Relaxed structures from a DFT study of the aqueous equilibrium [MoOCl(OH)3(H2O)]⁻ + Cl⁻ + H⁺ ⇌ [MoOCl2(OH)2(H2O)]⁻ + H2O

They can include metastable forms and fragments. Learned potentials proposed many of the starting structures.

A dissolved species (2 Cl, 2 H, 1 Mo and 3 O atoms, charge -1, doublet), relaxed in B3LYP-D4 in a continuum of water:
8
pbc="F F F"
Mo -0.155 -0.367 -0.085
Cl 0.758 1.4 -1.47
Cl -0.876 -1.582 1.865
O -1.57 0.899 0.349
O -0.543 -1.491 -1.278
O 1.64 -0.531 0.649
H 2.32 -0.029 0.169
H -1.574 1.701 -0.198

A dissolved species (2 Cl, 4 H, 1 Mo and 4 O atoms, charge -1, doublet), relaxed in B3LYP-D4 in a continuum of water:
11
pbc="F F F"
Mo 0.534 0.331 0.575
Cl 0.41 -1.715 1.918
Cl 2.14 -0.702 -0.966
O -0.927 -1.119 -0.844
O -1.229 0.794 1.272
O 0.1 1.581 -0.869
O 1.631 1.166 1.545
H -1.633 1.544 0.804
H -1.338 -1.817 -0.309
H 0.708 1.532 -1.625
H -0.395 -1.596 -1.501

A dissolved species (2 Cl, 2 H, 1 Mo and 3 O atoms, charge -1, doublet), relaxed in B3LYP-D4 in a continuum of water:
8
pbc="F F F"
Mo -0.101 -0.297 -0.152
Cl 0.625 -1.169 1.982
Cl -0.593 1.257 -1.936
O 1.76 0.196 -0.437
O -1.479 0.633 0.861
O -0.59 -1.732 -0.887
H 2.375 -0.158 0.227
H -1.997 1.271 0.342

A dissolved species (2 Cl, 2 H, 1 Mo and 3 O atoms, charge -1, doublet), relaxed in B3LYP-D4 in a continuum of water:
8
pbc="F F F"
Mo 0.273 0.035 -0.187
Cl -0.632 1.544 -1.838
Cl -0.155 -1.754 -1.748
O -0.508 1.248 1.125
O -0.121 -1.282 1.196
O 1.935 0.283 -0.226
H -0.072 -2.205 0.898
H -0.721 2.13 0.779

A dissolved species (2 Cl, 4 H, 1 Mo and 4 O atoms, charge -1, doublet), relaxed in B3LYP-D4 in a continuum of water:
11
pbc="F F F"
Mo 0.443 0.393 -0.678
Cl 1.653 0.325 1.428
Cl -1.245 0.141 -2.387
O -1.278 -0.769 0.727
O -0.637 1.863 0.081
O 0.853 -1.529 -0.89
O 1.614 1.172 -1.604
H -0.968 -1.621 1.073
H -1.542 -0.258 1.509
H -0.336 2.172 0.95
H 1.443 -1.889 -0.209

A dissolved species (2 Cl, 2 H, 1 Mo and 3 O atoms, charge -1, doublet), relaxed in B3LYP-D4 in a continuum of water:
8
pbc="F F F"
Mo 0.231 -0.218 0.334
Cl 1.531 -1.53 -1.221
Cl -0.46 -2.287 1.353
O 0.003 1.02 -1.162
O 1.348 0.439 1.406
O -1.542 0.425 0.813
H 0.658 0.903 -1.87
H -1.769 1.249 0.348

A dissolved species with 12 outer waters (2 Cl, 28 H, 1 Mo and 16 O atoms, charge -1, doublet), relaxed in B3LYP-D4 in a continuum of water:
47
pbc="F F F"
Mo 1.522 -0.722 -1.05
Cl 1.916 -2.574 0.55
Cl 1.331 -2.375 -2.874
O -0.784 -1.544 -0.74
O 0.961 0.347 0.478
O 0.605 0.571 -2.166
O 3.148 -0.351 -1.275
H 0.357 1.11 0.317
H -0.98 -1.933 0.152
H 0.246 0.342 -3.057
H -1.022 -2.237 -1.375
O -2.299 2.233 -3.134
H -2.519 1.621 -2.397
H -1.518 2.722 -2.787
O 0.078 3.216 -1.93
H -0.272 3.212 -1.017
H 0.379 2.278 -2.034
O -0.002 -0.406 2.85
H -0.544 -1.191 2.622
H 0.426 -0.162 1.983
O -1.371 1.93 3.206
H -2.29 1.757 3.459
H -0.942 1.038 3.159
O -1.39 -2.564 1.721
H -2.334 -2.724 1.878
H -0.956 -3.418 1.88
O -2.617 0.534 -0.93
H -3.466 0.204 -0.604
H -2 -0.236 -0.903
O -0.759 0.384 -4.559
H -1.205 -0.488 -4.48
H -1.381 1.033 -4.154
O 2.07 -0.664 4.586
H 1.266 -0.627 4.006
H 1.998 -1.504 5.065
O -1.04 2.343 0.48
H -1.703 1.751 0.057
H -1.211 2.279 1.449
O -1.67 -2.246 -4.159
H -0.805 -2.44 -3.748
H -2.302 -2.289 -3.423
O 4.027 1.726 1.431
H 3.971 0.819 1.819
H 4.611 2.213 2.031
O 3.856 -0.824 2.484
H 3.273 -0.776 3.28
H 3.343 -1.365 1.852

A dissolved species with 12 outer waters (2 Cl, 28 H, 1 Mo and 16 O atoms, charge -1, doublet), relaxed in B3LYP-D4 in a continuum of water:
47
pbc="F F F"
Mo 1.789 0.474 0.232
Cl 2.088 -0.992 2.139
Cl 3.35 -0.914 -1.088
O 0.353 -1.251 -0.511
O 0.14 1.091 1.134
O 1.074 1.257 -1.48
O 2.91 1.657 0.623
H -0.487 1.539 0.527
H -0.62 -1.172 -0.299
H 1.6 2.051 -1.757
H 0.381 -1.324 -1.493
O -1.657 -0.424 2.559
H -1.27 -1.281 2.854
H -0.915 0.086 2.153
O 1.789 4.883 0.302
H 1.174 5.62 0.172
H 1.414 4.365 1.058
O -3.398 0.544 -1.603
H -4.229 0.939 -1.299
H -2.708 1.236 -1.447
O -0.706 -2.958 3.258
H -1.47 -3.54 3.386
H -0.299 -3.261 2.409
O -2.262 -1.315 0.049
H -2.759 -0.656 -0.495
H -2.224 -0.966 0.974
O -1.343 2.22 -1.027
H -1.346 3.181 -1.149
H -0.447 1.904 -1.342
O 2.43 3.555 -2.012
H 2.036 4.052 -2.744
H 2.181 4.057 -1.195
O 0.417 -0.687 -3.225
H 0.673 0.134 -2.728
H -0.493 -0.528 -3.517
O 0.33 -3.716 0.8
H 0.458 -2.824 0.405
H -0.512 -4.018 0.385
O -2.231 -4.05 -0.235
H -2.291 -4.264 -1.178
H -2.34 -3.069 -0.186
O 0.835 3.414 2.424
H 0.568 2.544 2.036
H 0.021 3.777 2.804
O 2.922 -4.096 -0.283
H 2.018 -4.125 0.094
H 3.057 -3.15 -0.483

A dissolved species with 12 outer waters (2 Cl, 26 H, 1 Mo and 15 O atoms, charge -1, doublet), relaxed in B3LYP-D4 in a continuum of water:
44
pbc="F F F"
Mo 0.252 -2.371 -0.221
Cl 0.989 -1.684 -2.431
Cl -0.768 -2.415 1.979
O -1.568 -2.145 -0.867
O 0.872 -3.935 -0.239
O 1.399 -0.983 0.486
H 2.114 -0.545 -0.059
H -1.744 -1.98 -1.834
O -2.655 1.086 -2.588
H -1.706 1.34 -2.565
H -2.845 0.863 -1.651
O 2.736 2.313 -2.457
H 3.046 2.11 -3.352
H 1.773 2.091 -2.463
O -3.76 -3.533 0.069
H -4.4 -3.432 -0.651
H -2.961 -3.046 -0.244
O 0.117 1.475 -2.218
H 0.024 1.527 -1.234
H 0.328 0.534 -2.371
O 3.504 1.703 1.939
H 3.11 0.922 2.409
H 2.823 2.392 1.997
O -2.35 -1.528 -3.383
H -1.608 -1.561 -4.006
H -2.483 -0.564 -3.196
O 3.436 0.416 -0.541
H 3.514 0.948 0.286
H 3.224 1.072 -1.246
O -0.005 0.065 4.221
H -0.053 0.965 3.816
H -0.472 -0.515 3.595
O -2.686 0.185 0.072
H -2.368 -0.72 -0.167
H -3.376 0.059 0.74
O -0.211 1.335 0.518
H 0.367 0.545 0.614
H -1.125 0.964 0.472
O 2.43 -0.577 2.99
H 2.034 -0.829 2.121
H 1.645 -0.356 3.542
O 0.091 2.512 2.962
H -0.048 2.165 2.044
H -0.638 3.131 3.113

A dissolved species with 12 outer waters (2 Cl, 26 H, 1 Mo and 15 O atoms, charge -1, doublet), relaxed in B3LYP-D4 in a continuum of water:
44
pbc="F F F"
Mo 1.657 0.288 0.541
Cl 2.23 2.059 -1.038
Cl 1.155 -0.968 2.557
O 0.04 1.289 0.903
O 1.597 -0.982 -0.588
O 3.352 0.645 1.349
H 4.092 0.904 0.741
H -0.514 1.574 0.111
O -1.409 -2.859 1.701
H -0.649 -2.371 2.069
H -1.261 -2.81 0.729
O 0.622 3.744 2.153
H 0.431 2.893 1.702
H 1.304 4.158 1.604
O -3.02 -0.514 -0.844
H -2.311 -1.177 -0.995
H -3.223 -0.606 0.117
O -3.354 -0.905 1.894
H -2.706 -1.651 1.893
H -2.852 -0.146 2.284
O 5.461 0.912 -0.382
H 5.13 0.162 -0.932
H 5.378 1.691 -0.952
O 0.004 1.593 -3.385
H 0.295 0.657 -3.497
H 0.733 1.979 -2.866
O -0.917 -2.373 -0.992
H -0.049 -1.93 -0.935
H -0.818 -3.054 -1.675
O -1.814 1.135 2.889
H -1.101 1.171 2.201
H -2.247 2 2.839
O -1.604 1.821 -1.108
H -2.157 1.003 -1.031
H -1.115 1.715 -1.957
O -5.649 -1.486 3.284
H -4.829 -1.279 2.772
H -6.34 -1.582 2.612
O 1.068 -0.982 -3.473
H 1.892 -0.954 -3.984
H 1.356 -1.026 -2.543
O 4.378 -1.274 -1.708
H 3.456 -1.288 -1.392
H 4.304 -1.176 -2.67

A dissolved species (1 Cl, 5 H, 1 Mo and 5 O atoms, charge -1, doublet), relaxed in B3LYP-D4 in a continuum of water:
12
pbc="F F F"
Mo -0.294 -0.73 0.367
Cl -1.548 -0.506 -1.737
O 0.975 -0.227 1.772
O -1.466 0.659 1.163
O 1.293 -1.261 -0.695
O -0.955 -2.195 0.903
O 0.636 1.522 -0.573
H 1.876 -0.55 1.608
H -2.222 0.913 0.612
H 1.116 -1.41 -1.637
H 0.046 2.219 -0.243
H 0.544 1.565 -1.538

A dissolved species (1 Cl, 5 H, 1 Mo and 5 O atoms, charge -1, doublet), relaxed in B3LYP-D4 in a continuum of water:
12
pbc="F F F"
Mo 0.71 -0.247 -0.429
Cl -1.094 -0.237 -2.1
O 0.722 1.733 -0.518
O -0.013 -1.952 0.282
O 1.991 -0.725 -1.429
O 1.517 -0.044 1.344
O -1.364 0.469 0.997
H 0.18 2.107 -1.23
H -0.714 -2.35 -0.257
H 1.837 0.856 1.518
H -2.088 0.739 0.41
H -1.684 -0.349 1.411

A dissolved species (1 Cl, 3 H, 1 Mo and 4 O atoms, charge -1, doublet), relaxed in B3LYP-D4 in a continuum of water:
9
pbc="F F F"
Mo 0.294 0.44 -0.023
Cl 0.945 1.894 1.835
O 1.73 -0.735 0.603
O -0.372 -1.222 -0.838
O 0.762 1.406 -1.335
O -1.541 0.796 0.567
H -1.28 -1.196 -1.18
H -2.229 0.227 0.185
H 1.692 -1.611 0.186

A dissolved species (1 Cl, 5 H, 1 Mo and 5 O atoms, charge -1, doublet), relaxed in B3LYP-D4 in a continuum of water:
12
pbc="F F F"
Mo -0.589 -0.468 0.438
Cl 0.975 0.379 2.137
O -1.409 -0.642 -1.332
O 0.887 1.168 -0.957
O 0.874 -1.6 -0.28
O -1.49 -1.511 1.423
O -1.553 1.26 0.538
H -1.005 -1.338 -1.876
H 1.24 1.88 -0.4
H 1.67 0.663 -1.23
H 1.668 -1.628 0.275
H -1.269 1.839 1.264

A dissolved species with 12 outer waters (1 Cl, 27 H, 1 Mo and 16 O atoms, charge -1, doublet), relaxed in B3LYP-D4 in a continuum of water:
45
pbc="F F F"
Mo -1.606 0.667 1.023
Cl -3.327 1.965 -0.099
O -2.205 -0.798 -0.137
O -0.437 2.215 0.772
O 0.07 -0.403 1.141
O -2.243 0.586 2.585
H 0.827 0.006 1.625
H -1.628 -1.59 -0.135
H -0.743 2.939 0.178
O -0.472 -2.28 3.238
H -0.102 -3.116 2.875
H -0.286 -1.615 2.54
O -3.204 -2.658 3.015
H -2.227 -2.534 3.099
H -3.327 -3.618 2.994
O 1 -2.277 -2.575
H 1.844 -2.713 -2.765
H 1.242 -1.378 -2.235
O 2.196 2.331 0.33
H 1.218 2.311 0.535
H 2.264 1.651 -0.371
O 2.022 4.788 -0.898
H 2.547 4.8 -1.713
H 2.21 3.911 -0.482
O 2.265 0.632 2.504
H 2.995 -0.004 2.477
H 2.457 1.275 1.781
O 0.412 -4.586 1.887
H 1.365 -4.75 1.948
H 0.294 -4.043 1.066
O 1.423 0.16 -1.395
H 0.932 -0.052 -0.574
H 0.819 0.756 -1.9
O -0.674 4.098 -1.294
H 0.255 4.411 -1.217
H -0.619 3.318 -1.889
O -0.123 -2.816 -0.096
H 0.286 -2.749 -0.991
H 0.152 -1.991 0.371
O -0.35 1.753 -2.81
H -1.08 1.079 -2.859
H -0.076 1.903 -3.727
O -2.24 -0.193 -2.789
H -2.275 -0.421 -1.822
H -1.852 -0.974 -3.212

A dissolved species with 12 outer waters (1 Cl, 27 H, 1 Mo and 16 O atoms, charge -1, doublet), relaxed in B3LYP-D4 in a continuum of water:
45
pbc="F F F"
Mo -0.468 1.385 -0.676
Cl -1.18 3.706 -1.075
O -1.124 1.036 -2.465
O 1.232 2.15 -0.096
O 0.547 -0.303 -0.837
O -1.582 1.021 0.556
H 1.178 -0.453 -0.094
H -0.816 0.243 -2.974
H 1.199 3.035 0.335
O 1.875 -1.486 -2.888
H 2.059 -2.384 -2.574
H 1.436 -1.035 -2.123
O -1.56 -3.24 1.778
H -1.539 -2.34 2.198
H -0.883 -3.751 2.247
O -0.563 -1.074 -4.149
H 0.298 -1.387 -3.793
H -1.249 -1.667 -3.762
O -0.778 -2.726 -0.828
H -0.333 -1.845 -0.81
H -1.052 -2.906 0.102
O -0.367 2.532 2.995
H -0.949 2.228 2.278
H 0.176 1.737 3.201
O -1.562 -0.725 2.806
H -0.663 -0.486 3.129
H -1.686 -0.141 2.032
O -3.726 0.117 -2.344
H -4.211 0.448 -3.115
H -2.841 0.552 -2.394
O 2.33 -0.783 1.276
H 3.008 -0.138 0.945
H 2.765 -1.649 1.299
O -2.615 -2.44 -2.822
H -2.029 -2.575 -2.035
H -3.09 -1.6 -2.638
O 3.726 1.221 0.152
H 4.187 1.822 0.756
H 2.823 1.622 0.022
O 0.996 0.148 3.45
H 1.468 -0.061 4.27
H 1.554 -0.206 2.711
O 1.228 4.329 1.655
H 0.681 3.727 2.22
H 2.1 4.344 2.078

A dissolved species with 12 outer waters (1 Cl, 29 H, 1 Mo and 17 O atoms, charge -1, doublet), relaxed in B3LYP-D4 in a continuum of water:
48
pbc="F F F"
Mo -0.657 -0.779 0.362
Cl -2.037 -1.659 -1.476
O 0.523 0.433 1.422
O -2.154 0.365 0.978
O 0.992 -1.219 -0.683
O -0.808 -2.125 1.366
O -0.669 1.105 -1.244
H 1.473 0.288 1.255
H -2.784 0.672 0.298
H 0.893 -1.39 -1.648
H -0.292 1.885 -0.765
H -0.135 1.039 -2.068
O 3.125 0.169 0.019
H 3.927 -0.372 0.068
H 2.408 -0.428 -0.337
O 2.038 -3.543 0.226
H 2.812 -3.721 -0.329
H 1.687 -2.671 -0.098
O -2.235 2.155 2.99
H -2.234 1.489 2.251
H -1.417 1.928 3.487
O -1.509 4.387 1.63
H -2.24 4.628 1.042
H -1.841 3.604 2.148
O 2.585 2.418 -1.468
H 2.907 1.632 -0.965
H 1.888 2.786 -0.886
O 0.205 1.219 3.991
H 0.369 0.91 3.062
H 0.87 1.907 4.145
O -3.367 1.687 -1.339
H -2.399 1.544 -1.461
H -3.446 2.618 -1.082
O 0.622 -1.509 -3.437
H -0.335 -1.58 -3.279
H 0.785 -0.545 -3.545
O 0.489 2.971 0.375
H -0.205 3.546 0.782
H 0.513 2.155 0.929
O 1.089 1.219 -3.388
H 0.861 1.858 -4.08
H 1.702 1.693 -2.763
O -0.096 -5.147 -0.386
H 0.71 -4.61 -0.178
H 0.241 -6.002 -0.691
O -1.76 -5.373 1.813
H -1.157 -5.321 1.034
H -1.938 -6.319 1.923

A dissolved species with 12 outer waters (1 Cl, 29 H, 1 Mo and 17 O atoms, charge -1, doublet), relaxed in B3LYP-D4 in a continuum of water:
48
pbc="F F F"
Mo -0.337 -1.051 0.991
Cl -2.334 -1.531 -0.396
O 1.21 -0.107 1.714
O -1.386 0.348 1.969
O 0.804 -1.775 -0.453
O -0.516 -2.384 2.026
O -0.218 0.808 -0.66
H 2.105 -0.471 1.523
H -2.366 0.281 1.97
H 0.385 -2.016 -1.312
H -0.629 1.615 -0.275
H -0.661 0.648 -1.526
O 2.641 -1.742 -3.874
H 2.74 -1.014 -4.506
H 2.904 -1.362 -2.998
O -1.299 0.317 -3.136
H -1.079 0.965 -3.824
H -2.269 0.268 -3.136
O 1.651 2.596 1.54
H 2.014 2.606 0.634
H 1.464 1.634 1.682
O -0.459 1.335 4.325
H -0.79 0.96 3.469
H 0.337 1.827 4.077
O 2.267 1.842 -1.19
H 1.35 1.487 -1.075
H 2.23 2.404 -1.978
O -0.007 -2.207 -3.102
H 0.895 -2.039 -3.461
H -0.477 -1.352 -3.196
O 3.838 -1.01 1.301
H 3.771 -0.929 0.319
H 4.434 -0.297 1.574
O -4.217 0.566 2.036
H -4.162 1.005 1.157
H -4.392 1.284 2.663
O -3.582 1.503 -0.53
H -3.116 0.651 -0.641
H -2.877 2.131 -0.3
O -1.118 2.844 0.967
H -0.17 3.008 1.169
H -1.29 2 1.458
O 3.116 -0.805 -1.337
H 2.246 -1.169 -0.996
H 2.954 0.164 -1.381
O -2.176 -4.682 1.997
H -1.839 -5.256 2.7
H -1.593 -3.898 2.023

A dissolved species (2 Cl, 4 H, 1 Mo and 4 O atoms, charge -1, doublet), relaxed in B3LYP-D4 in a continuum of water:
11
pbc="F F F"
Mo 0.679 0.258 -0.45
Cl -0.717 1.727 -1.824
Cl 0.703 1.893 1.382
O 2.171 0.651 -1.129
O 1.076 -1.11 0.893
O 0.02 -1.233 -1.523
O -1.583 -0.07 0.56
H -1.643 0.344 1.437
H 1.31 -0.749 1.763
H 0.24 -2.098 -1.138
H -2.255 0.386 0.028

A dissolved species (2 Cl, 4 H, 1 Mo and 4 O atoms, charge -1, doublet), relaxed in B3LYP-D4 in a continuum of water:
11
pbc="F F F"
Mo -0.479 -0.156 -0.665
Cl 1.421 -1.613 -1.198
Cl -1.397 -1.803 0.906
O -1.471 1.212 0.317
O -1.451 -0.541 -1.986
O 0.606 1.352 -1.275
O 1.007 0.15 1.312
H -2.098 0.86 0.969
H 1.434 1.099 -1.715
H 1.826 -0.361 1.211
H 0.6 -0.198 2.123

A dissolved species with 12 outer waters (2 Cl, 28 H, 1 Mo and 16 O atoms, charge -1, doublet), relaxed in B3LYP-D4 in a continuum of water:
47
pbc="F F F"
Mo -0.378 1.034 -0.35
Cl -2.289 2.445 -1.066
Cl -0.349 2.079 1.856
O 0.779 2.021 -1.064
O 0.676 -0.455 0.348
O -0.901 -0.194 -1.817
O -2.176 -0.136 0.744
H -2.747 0.359 1.394
H 0.872 -0.492 1.311
H -0.477 -1.077 -1.762
H -2.792 -0.502 0.064
O -3.792 1.077 2.529
H -3.389 1.026 3.409
H -3.766 2.036 2.291
O 0.243 0.79 -4.09
H -0.086 0.276 -4.842
H -0.248 0.439 -3.305
O 0.524 -2.579 -1.193
H 0.669 -1.899 -0.477
H 0.044 -3.311 -0.779
O 3.745 0.587 -0.91
H 3.381 0.386 -1.812
H 4.639 0.217 -0.914
O 2.61 -1.613 5.094
H 2.077 -1.818 5.875
H 1.96 -1.29 4.427
O 2.807 -0.06 -3.384
H 2.711 -1.039 -3.314
H 1.913 0.263 -3.644
O -1.345 -2.145 2.465
H -2.061 -2.237 3.112
H -1.672 -1.476 1.816
O 2.54 -2.8 -3.018
H 2.174 -3.248 -3.796
H 1.806 -2.8 -2.355
O -3.598 3.655 1.612
H -3.139 3.393 0.787
H -4.446 4.021 1.316
O 3.744 3.253 -0.196
H 4.675 3.515 -0.155
H 3.764 2.305 -0.473
O 0.867 -0.713 3.14
H 0.535 0.191 3.276
H 0.05 -1.267 3.039
O -3.455 -1.064 -1.512
H -4.113 -0.436 -1.846
H -2.585 -0.717 -1.832

A dissolved species with 12 outer waters (2 Cl, 28 H, 1 Mo and 16 O atoms, charge -1, doublet), relaxed in B3LYP-D4 in a continuum of water:
47
pbc="F F F"
Mo 1.801 0.026 -0.502
Cl 1.36 0.795 -2.803
Cl 1.888 2.374 0.236
O 3.456 -0.182 -0.691
O 1.479 -0.496 1.363
O 1.082 -1.743 -1.003
O -0.574 0.568 -0.441
H -0.905 0.447 0.48
H 1.953 0.013 2.072
H 0.949 -2.344 -0.233
H -1.066 -0.107 -0.972
O 0.605 -1.631 -4.848
H 1.044 -2.33 -4.304
H 0.799 -0.817 -4.345
O -2.253 4.232 0.996
H -1.97 3.838 0.132
H -3.176 3.957 1.109
O -1.077 0.089 2.237
H -0.149 -0.206 2.091
H -0.988 1.051 2.436
O 2.757 0.716 3.438
H 2.151 1.324 3.931
H 2.987 0.022 4.074
O 1.049 2.472 4.698
H 0.418 2.663 3.964
H 0.516 2.032 5.378
O 1.866 -3.31 -3.069
H 1.606 -2.755 -2.288
H 1.439 -4.166 -2.92
O -0.454 2.766 2.438
H 0.244 2.673 1.758
H -1.145 3.334 2.012
O -1.56 -1.644 -1.651
H -0.592 -1.83 -1.604
H -1.815 -1.739 -2.601
O 0.528 -3.073 1.425
H 0.911 -2.195 1.653
H -0.435 -2.89 1.341
O -2.16 -2.259 1.029
H -2.085 -2.08 0.067
H -1.99 -1.393 1.45
O -2.059 -1.951 -4.338
H -2.531 -1.207 -4.741
H -1.11 -1.828 -4.603
O -1.305 3.074 -1.299
H -1.008 2.175 -1.013
H -0.486 3.533 -1.539

A dissolved species with 12 outer waters (2 Cl, 26 H, 1 Mo and 15 O atoms, charge -1, doublet), relaxed in B3LYP-D4 in a continuum of water:
44
pbc="F F F"
Mo 2.295 0.277 1.616
Cl 3.871 -0.289 -0.118
Cl 0.255 0.948 2.775
O 2.374 2.081 0.918
O 3.24 -0.05 2.97
O 1.244 -1.207 0.913
H 1.973 2.823 1.447
H 0.348 -1.407 1.287
O -0.532 -4.545 0.441
H 0.362 -4.269 0.123
H -0.836 -3.771 0.961
O 0.336 -0.536 -1.631
H 0.703 -0.79 -0.752
H 0.552 0.42 -1.709
O -2.226 -1.178 -0.885
H -1.354 -0.865 -1.23
H -2.795 -0.373 -0.835
O -0.955 4.928 1.214
H -1.147 4.049 0.803
H -0.879 5.545 0.471
O -3.611 1.183 -0.584
H -2.796 1.678 -0.32
H -3.901 1.596 -1.411
O 1.399 -2.638 -3.015
H 1.042 -1.795 -2.642
H 2.203 -2.383 -3.491
O -1.281 2.381 0.229
H -0.925 1.877 0.987
H -0.558 2.335 -0.444
O 1.479 4.25 2.286
H 0.605 4.54 1.919
H 1.283 3.969 3.193
O -1.283 -2.048 1.506
H -1.779 -1.706 2.265
H -1.732 -1.687 0.695
O 1.917 -3.545 -0.397
H 1.799 -3.307 -1.345
H 1.79 -2.691 0.078
O -2.222 -3.873 -1.715
H -2.335 -2.922 -1.507
H -1.625 -4.191 -1
O 0.924 2.162 -1.396
H 1.56 2.195 -0.637
H 1.219 2.828 -2.034

A dissolved species with 12 outer waters (2 Cl, 26 H, 1 Mo and 15 O atoms, charge -1, doublet), relaxed in B3LYP-D4 in a continuum of water:
44
pbc="F F F"
Mo -0.045 0.053 -1.018
Cl 1.194 -1.088 -2.758
Cl -1.525 1.543 0.241
O 0.899 1.633 -1.583
O 0.6 -0.771 0.317
O -1.631 -0.667 -1.826
H 0.845 2.482 -1.064
H -2.506 -0.648 -1.342
O 0.826 2.658 2.285
H 1.549 2.025 2.047
H 0.016 2.227 1.957
O 3.915 3.889 -0.454
H 3.925 3 -0.888
H 4.305 3.747 0.422
O -0.557 -3.376 0.737
H -0.174 -2.477 0.739
H -0.167 -3.813 1.509
O -4.007 -0.978 -0.598
H -4.133 -1.921 -0.859
H -3.763 -1.003 0.354
O -1.949 -3.133 -3.011
H -1.192 -3.638 -2.636
H -1.792 -2.217 -2.678
O 0.336 -4.184 -1.761
H 0.831 -3.394 -2.042
H 0.05 -3.969 -0.841
O -2.975 -0.825 2.008
H -3.568 -0.452 2.678
H -2.428 -0.072 1.719
O 2.756 0.884 1.443
H 2.153 0.211 1.074
H 3.149 1.306 0.661
O -4.181 -3.592 -1.521
H -3.356 -3.517 -2.071
H -3.958 -4.226 -0.822
O 1.139 3.963 -0.207
H 2.12 4.027 -0.29
H 1.003 3.657 0.716
O 3.622 1.534 -1.811
H 2.635 1.468 -1.774
H 3.95 0.685 -1.481
O 0.745 3.357 4.956
H 0.578 2.546 5.459
H 0.766 3.065 4.014
